Relaxed crystal structures

CuI (F-43m), relaxed in PBE0:
{"group": "F-43m", "cell": {"a": 6.09}, "sites": [["Cu", "4a", 0, 0, 0], ["I", "4c", 0.25, 0.25, 0.25]]}
